Relaxed crystal structures

Co2AlO4 (Imma), relaxed in r2SCAN:
{"group": "Imma", "cell": {"a": 5.687, "b": 5.724, "c": 8.066}, "sites": [["Co", "4a", 0, 0, 0], ["Co", "4e", 0, 0.25, 0.6261], ["Al", "4c", 0.25, 0.25, 0.25], ["O", "8h", 0, 0.0297, 0.2385], ["O", "8i", 0.2246, 0.25, 0.0152]]}
